Relaxed structures from a DFT study of an O vacancy near the interface of amorphous HfO2 on amorphous Al2O3

They can include metastable forms and reference structures, such as a clean host or a free molecule. Learned potentials proposed many of the starting structures, and made any amorphous part.

A reaction's end (Al52H2Hf40O157, charge +2), relaxed in r2SCAN:
251
Lattice="11 0 0 0 11 0 0 0 23.3476" pbc="T T T"
O 0.731 4.497 0.113
Hf 0.047 6.538 0.206
Hf 1.2 9.479 0.304
O 2.435 0.151 0.524
Hf 4.679 2.338 0.45
O 9.652 3.065 0.483
O 3.757 5.435 0.499
O 7.081 7.26 0.646
Hf 8.138 1.836 0.804
Hf 4.512 9.982 0.907
Hf 8.055 8.941 1.092
O 1.733 7.584 1.152
O 10.034 8.197 1.155
O 4.41 7.829 1.288
O 7.5 4.979 1.534
O 8.562 10.983 1.508
O 0.958 1.877 1.656
Hf 5.375 5.845 1.771
O 6.291 9.823 1.798
O 4.381 1.226 2.037
O 5.065 3.805 2.001
O 10.197 5.607 2.007
Hf 0.009 3.687 2.058
O 0.947 9.79 2.36
O 7.033 1.775 2.646
O 3.492 9.952 2.628
Hf 2.357 0.71 2.738
O 1.654 4.312 2.878
Hf 2.909 8.021 3.015
Hf 10.71 8.267 3.112
Hf 8.473 5.258 3.242
O 3.881 6.276 3.248
O 8.412 9.014 3.171
Hf 7.339 10.885 3.355
O 9.505 3.444 3.489
O 6.631 6.422 3.482
Hf 5.242 2.655 3.675
O 1.222 7.059 3.658
O 9.427 6.951 4.143
O 3.453 1.856 4.153
O 7.052 3.98 4.332
O 1.252 0.838 4.433
Hf 2.455 5.174 4.367
O 8.923 0.518 4.488
O 4.411 4.324 4.715
Hf 7.457 7.923 4.708
O 6.346 9.702 4.761
O 3.201 8.522 4.919
O 10.782 9.116 4.932
Hf 8.373 2.465 5.024
O 6.402 1.57 5.155
Hf 10.751 0.075 5.464
O 1.878 3.55 5.51
Hf 5.936 5.427 5.496
O 7.859 6.035 5.742
O 5.658 7.426 5.783
Hf 4.632 9.246 5.993
O 4.127 0.226 6.08
Hf 2.588 1.618 6.072
O 10.243 2.055 6.142
O 10.159 5.13 6.136
O 1.503 6.138 6.064
Hf 10.446 7.196 6.069
O 8.575 8.571 6.219
O 1.368 0.018 6.828
H 3.711 5.711 6.755
O 8.104 3.196 6.874
Hf 0.709 4.138 7.022
O 4.36 2.842 7.056
H 4.228 6.175 7.062
Hf 5.594 1.227 7.206
O 0.739 8.308 7.349
O 9.844 10.666 7.389
O 7.673 0.83 7.5
O 6.24 5.024 7.463
Hf 8.471 5.102 7.512
Hf 7.897 9.838 7.569
O 5.855 10.058 7.673
O 1.626 2.421 7.814
Hf 2.258 7.171 7.819
O 3.693 8.619 7.82
O 9.585 6.91 7.875
Hf 9.377 1.823 8.059
O 1.685 5.266 8.35
O 10.082 3.828 8.397
Hf 0.552 10.07 8.437
O 3.889 0.748 8.656
Hf 4.984 4.007 8.735
O 6.038 2.308 8.971
O 10.969 0.87 9.368
O 4.205 5.908 9.409
O 8.377 9.257 9.355
Hf 4.299 9.88 9.417
O 8.35 5.469 9.542
Hf 2.269 1.671 9.615
O 3.238 3.509 9.683
O 2.122 10.351 9.742
O 1.977 7.284 9.828
Hf 9.419 7.347 9.882
O 10.93 8.761 9.949
O 8.855 2.212 9.988
O 5.843 8.44 10.026
Hf 2.245 5.232 10.298
O 5.831 10.9 10.442
O 0.822 3.823 10.541
Hf 9.595 4.069 10.535
O 5.67 3.954 10.825
Hf 5.665 1.842 10.93
Hf 4.694 7.095 10.948
O 10.497 6.061 11.015
O 3.606 8.845 11.142
Hf 7.276 9.617 11.089
O 3.758 1.507 11.236
Hf 10.184 0.881 11.319
Hf 1.49 8.913 11.369
O 8.4 7.89 11.515
O 1.318 1.465 11.557
O 8.223 0.319 11.769
O 3.208 6.011 11.978
O 10.207 2.726 12.11
O 8.293 4.412 12.081
Al 6.565 4.686 12.119
O 6.239 6.446 12.072
O 10.987 10.151 12.112
Al 0.915 3.195 12.214
Al 2.769 1.216 12.717
O 6.488 2.107 12.752
Al 10.756 6.276 12.774
O 1.111 7.47 12.82
Al 7.542 7.328 13.016
O 6.843 9.088 13.008
O 0.688 4.794 13.085
O 2.149 10.453 13.193
Al 8.126 1.336 13.375
O 2.276 2.915 13.351
O 4.282 0.631 13.62
O 9.094 6.334 13.576
Al 2.745 6.625 13.622
O 9.836 0.747 13.67
O 6.608 4.565 13.902
Al 0.352 10.681 13.884
Al 8.401 4.539 14.024
O 3.57 8.2 13.965
Al 5.63 1.54 14.229
O 8.651 2.803 14.324
Al 3.599 10.021 14.257
O 4.389 5.856 14.451
O 7.027 0.465 14.553
Al 1.541 4.108 14.674
Al 6.837 9.697 14.686
O 6.769 7.303 14.754
O 0.884 1.208 14.878
Al 10.243 2.121 14.928
Al 4.905 7.52 15.013
Al 5.381 4.598 15.148
O 1.966 5.859 15.068
O 10.835 9.637 15.209
O 10.844 3.827 15.327
O 5.178 9.491 15.303
O 5.215 2.781 15.429
O 8.236 9.174 15.63
O 8.438 5.203 15.813
O 3.1 10.841 15.763
Al 8.216 7.303 15.916
Al 2.207 1.363 16.035
O 2.414 3.213 15.981
O 9.991 7.076 16.215
O 9.668 1.208 16.333
Al 10.265 5.194 16.44
Al 9.326 10.411 16.371
Al 0.067 8.451 16.499
O 4.29 7.314 16.669
Al 2.317 6.274 16.81
O 5.856 4.897 16.887
Al 4.341 10.311 17.006
O 1.633 7.926 17.146
Al 5.526 2.38 17.195
Al 7.64 4.672 17.341
O 0.76 5.496 17.341
O 5.349 0.698 17.403
O 7.263 2.855 17.373
O 7.352 7.172 17.493
Al 8.531 1.658 17.574
O 10.355 9.682 17.636
O 8.027 10.979 17.626
O 2.519 1.562 17.74
Al 2.551 3.402 17.773
Al 5.601 7.614 17.805
O 9.61 4.398 17.95
O 3.209 5.178 17.918
O 5.497 9.323 18.018
O 2.951 10.082 18.189
O 4.424 3.163 18.428
Al 4.921 4.979 18.464
Al 2.113 8.668 18.678
Al 6.815 10.296 18.676
O 1.185 3.532 18.944
Al 0.184 5.026 19.009
O 7.621 5.138 19.083
Al 2.693 0.513 19.241
O 9.131 2.069 19.151
O 5.334 6.59 19.184
Al 10.692 10.377 19.233
Al 7.978 7.005 19.286
O 0.859 0.637 19.528
O 9.688 6.956 19.531
O 7.568 8.886 19.521
Al 8.825 3.858 19.594
O 0.695 9.006 19.691
O 1.1 6.267 19.944
O 3.069 7.918 19.921
O 6.696 0.448 20.112
Al 1.003 2.295 20.188
O 2.755 1.982 20.301
O 5.366 4.444 20.276
Al 3.98 3.211 20.376
Al 10.998 7.576 20.448
O 9.451 10.788 20.396
Al 8.265 1.289 20.542
O 10.283 4.25 20.532
O 3.801 10.646 20.528
Al 2.68 6.309 20.745
O 7.868 3.069 20.907
Al 5.712 6.105 20.984
O 2.979 4.534 21.099
O 7.258 6.995 21.052
Al 3.981 8.894 21.124
Al 7.223 8.745 21.233
Al 5.279 0.342 21.272
O 5.069 2.265 21.429
Al 6.383 3.51 21.646
O 5.643 9.394 21.639
O 4.311 6.978 21.709
O 0.462 2.396 21.894
Al 9.542 10.627 22.135
O 0.081 8.104 22.173
O 8.458 0.999 22.327
Al 10.362 3.862 22.31
O 6.345 5.116 22.436
O 1.926 6.337 22.404
O 8.391 9.307 22.453
O 9.435 5.55 22.704
O 3.088 8.96 22.753
Al 2.491 4.556 22.868
O 0.076 10.953 22.902
O 5.171 0.451 23.059
O 2.804 2.799 23.228
Al 1.345 1.527 23.254
O 6.611 2.757 23.319
Al 7.764 5.772 23.271
Al 3.296 7.144 23.332

A reaction's end (Al52H2Hf40O157, charge +2), relaxed in r2SCAN:
251
Lattice="11 0 0 0 11 0 0 0 23.3476" pbc="T T T"
Al 7.752 5.739 0.017
Al 3.292 7.152 0.01
O 0.718 4.505 0.146
Hf 0.029 6.543 0.229
Hf 1.181 9.488 0.316
Hf 4.675 2.303 0.422
O 2.409 0.158 0.535
O 9.632 3.072 0.509
O 3.737 5.444 0.531
O 7.064 7.253 0.674
Hf 8.142 1.813 0.801
Hf 4.491 9.997 0.961
Hf 8.044 8.934 1.081
O 1.7 7.597 1.195
O 10.017 8.198 1.156
O 4.383 7.827 1.337
O 8.561 10.961 1.516
O 0.944 1.91 1.664
O 7.447 5.013 1.656
Hf 5.339 5.817 1.817
O 6.286 9.815 1.802
O 4.385 1.158 2.007
O 5.043 3.754 1.965
Hf 0 3.724 2.106
O 10.158 5.618 2.053
O 0.878 9.845 2.356
O 7.035 1.744 2.632
Hf 2.315 0.709 2.735
O 3.434 9.934 2.675
O 1.609 4.363 2.97
Hf 2.905 7.991 3.052
Hf 10.687 8.3 3.114
O 8.426 9.002 3.178
O 3.866 6.241 3.282
Hf 8.449 5.246 3.373
Hf 7.332 10.863 3.363
O 9.478 3.45 3.537
Hf 5.243 2.587 3.629
O 6.482 6.451 3.608
O 1.194 7.131 3.734
O 3.441 1.809 4.126
O 9.434 6.97 4.183
O 1.226 0.857 4.433
O 6.991 3.926 4.364
O 8.92 0.488 4.498
Hf 2.515 5.145 4.47
O 4.419 4.209 4.612
Hf 7.533 7.907 4.722
O 6.283 9.608 4.688
O 3.314 8.406 4.967
O 10.777 9.117 4.968
O 6.415 1.488 5.134
Hf 8.355 2.435 5.051
Hf 10.743 0.076 5.472
O 1.882 3.524 5.534
Hf 5.809 5.371 5.498
O 7.807 5.958 5.642
Hf 4.625 9.37 6.001
O 4.137 0.282 6.083
Hf 2.571 1.625 6.061
O 10.244 2.045 6.141
O 10.16 5.125 6.103
O 1.478 6.088 6.072
Hf 10.641 7.191 6.067
O 5.814 7.514 6.163
O 8.529 8.602 6.253
H 3.902 5.888 6.496
O 1.406 0.014 6.804
O 8.107 3.213 6.869
O 4.41 2.892 7.01
Hf 0.703 4.152 7.037
H 5.981 7.297 7.094
Hf 5.64 1.276 7.221
O 0.958 8.245 7.338
O 9.906 10.634 7.407
O 7.736 0.868 7.487
O 6.286 5.095 7.461
Hf 8.502 5.12 7.456
Hf 7.941 9.878 7.599
O 5.899 10.13 7.643
Hf 2.54 7.041 7.744
O 1.623 2.429 7.814
O 9.653 6.941 7.822
O 3.754 8.709 7.831
Hf 9.446 1.815 8.074
O 10.094 3.825 8.382
O 1.588 5.327 8.391
Hf 0.649 9.995 8.401
O 3.917 0.815 8.651
Hf 4.963 4.064 8.665
O 6.063 2.376 8.941
O 4.183 5.952 9.273
O 0.005 0.844 9.36
O 8.422 9.259 9.37
Hf 4.314 9.948 9.431
O 8.398 5.499 9.494
Hf 2.253 1.699 9.624
O 3.235 3.55 9.66
O 2.158 10.382 9.736
O 2.202 7.322 9.852
Hf 9.46 7.346 9.851
O 0.011 8.714 9.92
O 8.879 2.209 9.978
O 5.836 8.469 9.979
Hf 2.217 5.245 10.305
O 5.884 10.951 10.41
O 0.832 3.786 10.528
Hf 9.596 4.071 10.52
O 5.643 4.005 10.79
Hf 5.646 1.898 10.892
Hf 4.617 7.146 10.873
O 10.554 6.051 10.983
Hf 7.287 9.618 11.077
O 3.75 1.521 11.232
O 3.661 8.944 11.199
Hf 10.205 0.871 11.304
Hf 1.537 8.921 11.374
O 8.413 7.874 11.484
O 1.316 1.459 11.572
O 8.256 0.302 11.756
O 8.268 4.438 12.031
O 3.241 5.989 11.974
O 6.189 6.501 12.021
O 10.199 2.731 12.098
Al 6.538 4.749 12.075
O 0 10.137 12.094
Al 0.909 3.19 12.216
Al 2.771 1.218 12.723
O 6.488 2.096 12.71
Al 10.77 6.278 12.754
O 1.136 7.463 12.796
Al 7.532 7.332 12.982
O 6.87 9.097 12.994
O 0.697 4.794 13.07
O 2.149 10.454 13.194
Al 8.135 1.336 13.342
O 2.274 2.916 13.353
O 9.1 6.326 13.545
O 4.278 0.636 13.623
Al 2.773 6.61 13.62
O 9.848 0.749 13.657
O 6.601 4.588 13.858
Al 0.355 10.678 13.876
Al 8.393 4.546 13.989
O 3.564 8.2 13.971
Al 5.639 1.545 14.204
O 8.651 2.811 14.291
Al 3.601 10.02 14.256
O 7.036 0.472 14.528
O 4.391 5.863 14.453
Al 1.545 4.104 14.674
O 6.773 7.303 14.732
Al 6.845 9.705 14.671
O 0.884 1.206 14.878
Al 10.241 2.124 14.913
Al 4.91 7.53 15.009
Al 5.392 4.605 15.129
O 1.968 5.854 15.063
O 10.834 9.635 15.2
O 10.846 3.826 15.319
O 5.187 9.494 15.289
O 5.229 2.792 15.402
O 8.234 9.177 15.627
O 8.433 5.201 15.794
O 3.093 10.831 15.766
Al 8.211 7.306 15.904
Al 2.205 1.358 16.039
O 2.415 3.21 15.986
O 9.986 7.077 16.206
O 9.66 1.213 16.318
Al 10.26 5.192 16.431
Al 9.327 10.414 16.361
Al 0.066 8.451 16.494
O 4.296 7.324 16.667
Al 2.308 6.271 16.808
O 5.851 4.892 16.877
Al 4.34 10.315 17.007
Al 5.521 2.394 17.177
O 1.631 7.926 17.151
Al 7.638 4.67 17.328
O 0.75 5.5 17.341
O 5.335 0.714 17.373
O 7.261 2.856 17.359
O 7.348 7.166 17.484
Al 8.528 1.661 17.565
O 10.359 9.689 17.628
O 8.028 10.982 17.618
O 2.506 1.562 17.747
Al 2.542 3.403 17.78
Al 5.599 7.617 17.809
O 9.601 4.398 17.943
O 3.204 5.179 17.915
O 5.504 9.331 18.018
O 2.952 10.082 18.199
O 4.426 3.167 18.433
Al 4.919 4.982 18.461
Al 2.111 8.667 18.686
Al 6.834 10.285 18.674
O 1.173 3.542 18.952
Al 0.167 5.04 19.013
O 9.125 2.07 19.146
O 7.609 5.129 19.072
Al 2.684 0.516 19.249
O 5.322 6.588 19.185
Al 10.69 10.38 19.229
Al 7.982 6.99 19.275
O 0.852 0.641 19.543
O 9.697 6.926 19.52
O 7.6 8.88 19.504
Al 8.816 3.857 19.593
O 0.684 9.003 19.691
O 3.057 7.92 19.942
O 1.1 6.263 19.96
O 6.692 0.446 20.101
Al 0.996 2.304 20.197
O 2.75 1.993 20.304
O 5.363 4.446 20.298
Al 3.978 3.217 20.389
O 9.444 10.786 20.388
Al 8.259 1.288 20.535
O 10.264 4.257 20.548
Al 10.993 7.571 20.45
O 3.779 10.649 20.545
Al 2.675 6.311 20.77
O 7.859 3.062 20.906
Al 5.711 6.106 21
O 7.252 6.991 21.025
O 2.976 4.538 21.125
Al 3.971 8.896 21.139
Al 7.227 8.735 21.211
Al 5.278 0.321 21.262
O 5.064 2.261 21.446
O 5.646 9.386 21.589
Al 6.385 3.513 21.658
O 4.306 6.976 21.732
O 0.452 2.409 21.905
Al 9.535 10.616 22.125
O 0.067 8.096 22.179
O 8.453 0.989 22.322
Al 10.344 3.866 22.331
O 1.918 6.346 22.433
O 8.381 9.298 22.445
O 6.36 5.116 22.462
O 9.41 5.542 22.751
O 3.089 8.964 22.784
Al 2.481 4.561 22.893
O 0.062 10.953 22.898
O 5.165 0.413 23.049
O 2.796 2.8 23.239
Al 1.327 1.544 23.267
O 6.615 2.747 23.326

A reaction's end (Al52H2Hf40O157, charge +2), relaxed in r2SCAN:
251
Lattice="11 0 0 0 11 0 0 0 23.3476" pbc="T T T"
Al 3.299 7.16 0.016
O 0.74 4.513 0.14
Hf 0.047 6.553 0.214
Hf 1.189 9.494 0.342
Hf 4.688 2.316 0.445
O 9.662 3.08 0.507
O 3.749 5.455 0.535
O 2.42 0.162 0.558
O 7.092 7.26 0.64
Hf 8.159 1.84 0.81
Hf 4.507 9.997 0.962
O 10.057 8.234 1.144
Hf 8.064 8.938 1.089
O 1.725 7.592 1.186
O 4.405 7.838 1.331
O 8.577 10.98 1.496
O 7.487 4.992 1.588
O 0.967 1.921 1.682
Hf 5.37 5.84 1.815
O 6.306 9.823 1.799
O 4.402 1.19 2.032
O 5.066 3.786 1.981
O 10.2 5.661 2.035
Hf 0.03 3.747 2.105
O 0.92 9.809 2.383
O 7.069 1.777 2.658
O 3.471 9.952 2.68
Hf 2.352 0.726 2.76
O 1.646 4.356 2.98
Hf 2.907 8.017 3.064
Hf 10.696 8.251 3.118
O 8.44 9.008 3.168
Hf 8.439 5.27 3.324
O 3.909 6.288 3.317
Hf 7.373 10.881 3.348
O 9.512 3.477 3.52
O 6.593 6.456 3.511
Hf 5.265 2.655 3.668
O 1.223 7.091 3.725
O 3.465 1.848 4.159
O 9.435 6.959 4.198
O 7.037 3.98 4.35
O 8.944 0.523 4.491
O 1.256 0.855 4.451
Hf 2.519 5.172 4.48
O 4.443 4.267 4.663
Hf 7.474 7.935 4.735
O 6.349 9.728 4.733
Hf 8.371 2.48 5.027
O 3.225 8.497 4.977
O 10.805 9.112 4.955
O 6.417 1.574 5.172
Hf 10.758 0.074 5.463
Hf 5.798 5.513 5.55
O 1.893 3.558 5.575
O 7.793 6.012 5.715
O 5.742 7.528 5.892
Hf 4.653 9.288 6.008
O 4.151 0.265 6.11
Hf 2.603 1.642 6.09
O 10.259 2.047 6.147
O 10.136 5.134 6.141
O 1.445 6.099 6.095
Hf 10.565 7.212 6.082
O 8.58 8.61 6.227
H 3.845 5.93 6.538
O 1.405 0.04 6.836
O 8.117 3.199 6.876
O 4.344 2.847 7.033
Hf 0.699 4.192 7.064
Hf 5.651 1.252 7.174
O 0.921 8.252 7.362
O 9.906 10.628 7.406
O 7.736 0.836 7.477
O 6.256 5.018 7.474
Hf 8.466 5.113 7.468
Hf 7.934 9.848 7.586
Hf 2.509 7.057 7.717
O 5.885 10.137 7.694
O 9.61 6.956 7.848
O 3.708 8.736 7.84
O 1.615 2.468 7.851
Hf 9.436 1.806 8.043
O 10.073 3.819 8.393
Hf 0.655 10.02 8.404
O 1.514 5.408 8.472
H 5.321 6.504 8.534
O 3.864 0.872 8.712
Hf 4.92 3.988 8.659
O 6.043 2.347 8.931
O 4.571 6.171 9.056
O 10.977 0.838 9.38
O 8.44 9.252 9.374
Hf 4.28 9.999 9.415
O 8.402 5.502 9.523
Hf 2.211 1.806 9.666
O 3.169 3.797 9.716
Hf 9.48 7.35 9.845
O 2.136 10.399 9.774
O 2.423 7.257 9.89
O 0.081 8.657 9.948
O 8.842 2.187 9.975
O 5.808 8.488 10.016
O 0.766 3.614 10.489
Hf 9.544 4.016 10.502
Hf 1.908 5.306 10.474
O 5.848 10.954 10.452
O 5.643 3.997 10.766
Hf 5.645 1.9 10.907
O 10.68 6 10.916
Hf 4.526 7.226 10.915
Hf 7.267 9.602 11.064
Hf 10.162 0.856 11.307
O 3.724 1.641 11.252
O 3.657 9.027 11.254
Hf 1.531 9.007 11.428
O 8.429 7.851 11.483
O 1.285 1.41 11.612
O 8.228 0.297 11.762
O 8.243 4.44 12.02
O 3.247 5.933 11.974
O 6.148 6.526 12.019
O 10.146 2.707 12.132
Al 6.509 4.778 12.051
O 10.955 10.128 12.122
Al 0.863 3.118 12.228
Al 2.763 1.218 12.73
O 6.472 2.095 12.725
Al 10.772 6.274 12.729
O 1.142 7.449 12.757
O 0.76 4.798 12.945
Al 7.519 7.324 12.97
O 6.881 9.091 12.988
O 2.124 10.436 13.195
Al 8.109 1.334 13.351
O 2.238 2.891 13.367
O 9.122 6.3 13.515
O 4.26 0.625 13.615
Al 2.791 6.578 13.619
O 9.813 0.738 13.68
O 6.588 4.609 13.838
O 3.565 8.181 13.947
Al 0.323 10.685 13.897
Al 8.376 4.54 13.973
Al 5.617 1.538 14.213
Al 3.591 10.003 14.249
O 8.618 2.809 14.306
O 7.015 0.467 14.532
O 4.38 5.865 14.466
Al 1.556 4.08 14.662
O 6.778 7.299 14.725
Al 6.842 9.702 14.665
O 0.861 1.201 14.885
Al 10.214 2.124 14.912
O 1.946 5.835 15.04
Al 4.913 7.534 15.009
Al 5.399 4.613 15.123
O 10.834 3.849 15.241
O 10.822 9.629 15.21
O 5.178 9.485 15.268
O 5.214 2.813 15.379
O 8.225 9.179 15.629
O 8.421 5.205 15.778
O 3.065 10.801 15.755
Al 8.202 7.312 15.912
Al 2.188 1.335 16.044
O 2.395 3.192 15.985
O 9.977 7.077 16.198
O 9.649 1.218 16.326
Al 10.243 5.189 16.408
Al 9.317 10.416 16.367
Al 0.054 8.45 16.505
O 4.313 7.348 16.667
Al 2.276 6.254 16.797
O 5.855 4.894 16.871
Al 4.337 10.31 16.997
O 1.626 7.915 17.143
Al 5.506 2.409 17.154
O 5.295 0.735 17.279
Al 7.644 4.658 17.322
O 0.729 5.487 17.324
O 7.247 2.851 17.353
O 7.351 7.177 17.491
Al 8.511 1.658 17.569
O 10.348 9.691 17.635
O 8.017 10.978 17.62
O 2.493 1.548 17.747
Al 2.542 3.389 17.779
Al 5.607 7.634 17.816
O 9.585 4.372 17.91
O 3.199 5.178 17.884
O 5.525 9.353 18.021
O 2.959 10.074 18.196
O 4.413 3.17 18.415
Al 4.911 4.987 18.448
Al 2.119 8.657 18.679
Al 6.874 10.254 18.708
O 1.172 3.543 18.944
Al 0.162 5.043 19.009
O 9.122 2.062 19.143
O 7.619 5.127 19.064
O 5.322 6.592 19.18
Al 10.695 10.379 19.237
Al 2.688 0.509 19.253
Al 8 6.973 19.278
O 9.723 6.887 19.497
O 7.633 8.859 19.525
O 0.858 0.637 19.552
Al 8.818 3.847 19.586
O 0.686 8.992 19.673
O 1.12 6.259 19.943
O 3.066 7.924 19.941
O 6.702 0.439 20.1
Al 1.004 2.308 20.197
O 2.757 1.996 20.292
O 5.366 4.444 20.274
Al 3.984 3.217 20.386
Al 0.005 7.56 20.44
O 9.451 10.787 20.396
Al 8.266 1.289 20.543
O 10.272 4.243 20.533
O 3.787 10.65 20.542
Al 2.687 6.315 20.77
O 7.859 3.062 20.896
Al 5.713 6.101 20.991
O 7.267 6.975 21.028
O 2.989 4.54 21.123
Al 3.978 8.898 21.144
Al 7.239 8.72 21.233
Al 5.283 0.326 21.267
O 5.074 2.258 21.431
O 5.658 9.386 21.584
Al 6.387 3.506 21.652
O 4.318 6.98 21.727
O 0.472 2.413 21.908
Al 9.546 10.628 22.138
O 0.068 8.093 22.159
O 8.47 1.007 22.325
Al 10.366 3.871 22.329
O 6.359 5.11 22.442
O 1.932 6.353 22.423
O 8.394 9.307 22.449
O 9.433 5.543 22.723
O 3.098 8.971 22.785
Al 2.501 4.567 22.894
O 0.077 10.959 22.908
O 5.161 0.423 23.052
O 2.814 2.805 23.242
Al 1.342 1.549 23.283
O 6.621 2.744 23.321
Al 7.766 5.747 23.316
